Relaxed structures from a DFT study of the aqueous cleavage of the Si-O bond of Si(OH)2-O in the ring Si(OH)2O(Si(OH)2O)2 (a cluster model of strained SiO2) by HF; 3 further explicit waters

They can include metastable forms and fragments. Learned potentials proposed many of the starting structures.

The reactants' complex (1 F, 13 H, 12 O and 3 Si atoms, singlet), relaxed in B3LYP-D4 in a continuum of water:
29
pbc="F F F"
O -3.154 1.252 2.7
Si -2.189 0.75 1.496
O -3.176 0.497 0.236
O -1.354 -0.599 1.916
Si 0.209 -1.073 1.771
O 0.729 -1.404 3.277
O 0.386 -2.387 0.846
O 0.999 0.214 1.117
Si 0.521 1.705 0.634
O 0.523 1.847 -0.986
O 1.483 2.861 1.247
O -1.036 1.86 1.113
F 2.685 1.049 -2.262
O -0.066 -1.972 -1.766
O -1.571 0.288 -1.969
O 2.516 -1.323 -2.062
H -2.794 1.349 3.594
H -2.724 0.403 -0.64
H 1.564 -1.879 3.402
H 0.197 -2.301 -0.126
H 1.344 1.62 -1.49
H 1.681 2.87 2.196
H 2.622 0.006 -2.168
H 1.555 -1.58 -1.98
H -0.67 -1.196 -1.902
H -1.945 0.507 -2.836
H -0.86 0.949 -1.804
H -0.415 -2.692 -2.314
H 2.94 -1.621 -1.24

The products' complex (1 F, 13 H, 12 O and 3 Si atoms, singlet), relaxed in B3LYP-D4 in a continuum of water:
29
pbc="F F F"
O 2.433 1.585 -0.15
Si 2.243 0.101 -0.769
O 3.661 -0.241 -1.489
O 1.008 0.035 -1.826
Si -0.586 0.191 -2.148
O -1.08 1.71 -1.841
O -0.865 -0.181 -3.712
O -1.407 -0.913 -1.266
Si 1.024 -2.156 1.045
O -0.035 -2.808 0.018
O 0.361 -1.517 2.396
O 1.932 -0.992 0.409
F 1.979 -3.366 1.488
O 0.023 2.616 0.459
O -1.041 0.9 2.263
O -3.019 -0.012 0.589
H 1.606 2.062 0.127
H 3.824 -1.136 -1.821
H -0.738 2.14 -1.015
H -0.377 0.297 -4.399
H -0.605 -2.179 -0.504
H -0.198 -2.075 2.962
H -2.066 -0.585 -0.576
H -0.362 2.062 1.189
H -0.072 3.54 0.734
H -0.484 0.099 2.389
H -1.25 1.22 3.154
H -3.523 -0.718 1.021
H -2.388 0.319 1.274

An intermediate (1 F, 13 H, 12 O and 3 Si atoms, singlet), relaxed in B3LYP-D4 in a continuum of water:
29
pbc="F F F"
O 0.883 -2.704 0.498
Si -0.298 -1.768 1.162
O -1.072 -2.695 2.256
O 0.488 -0.513 1.844
Si 0.744 0.988 1.18
O 0.345 2.167 2.227
O 2.349 1.166 0.92
O -0.131 1.02 -0.17
Si -1.441 0.171 -0.92
O -2.506 1.394 -0.468
O -0.547 0.193 -2.379
O -1.319 -1.198 0.044
F -2.72 -0.587 -1.805
O 2.873 -1.147 -0.615
O 1.91 0.194 -2.573
O -2.208 2.878 1.793
H 0.639 -3.518 0.032
H -1.891 -2.365 2.656
H -0.6 2.476 2.165
H 2.759 0.423 0.429
H -3.415 1.252 -0.771
H -0.983 -0.235 -3.131
H -2.834 2.539 2.45
H 3.716 -1.598 -0.782
H 2.242 1.103 -2.465
H 2.307 -0.37 -1.81
H 0.838 0.215 -2.476
H 2.251 -1.829 -0.265
H -2.379 2.348 0.973
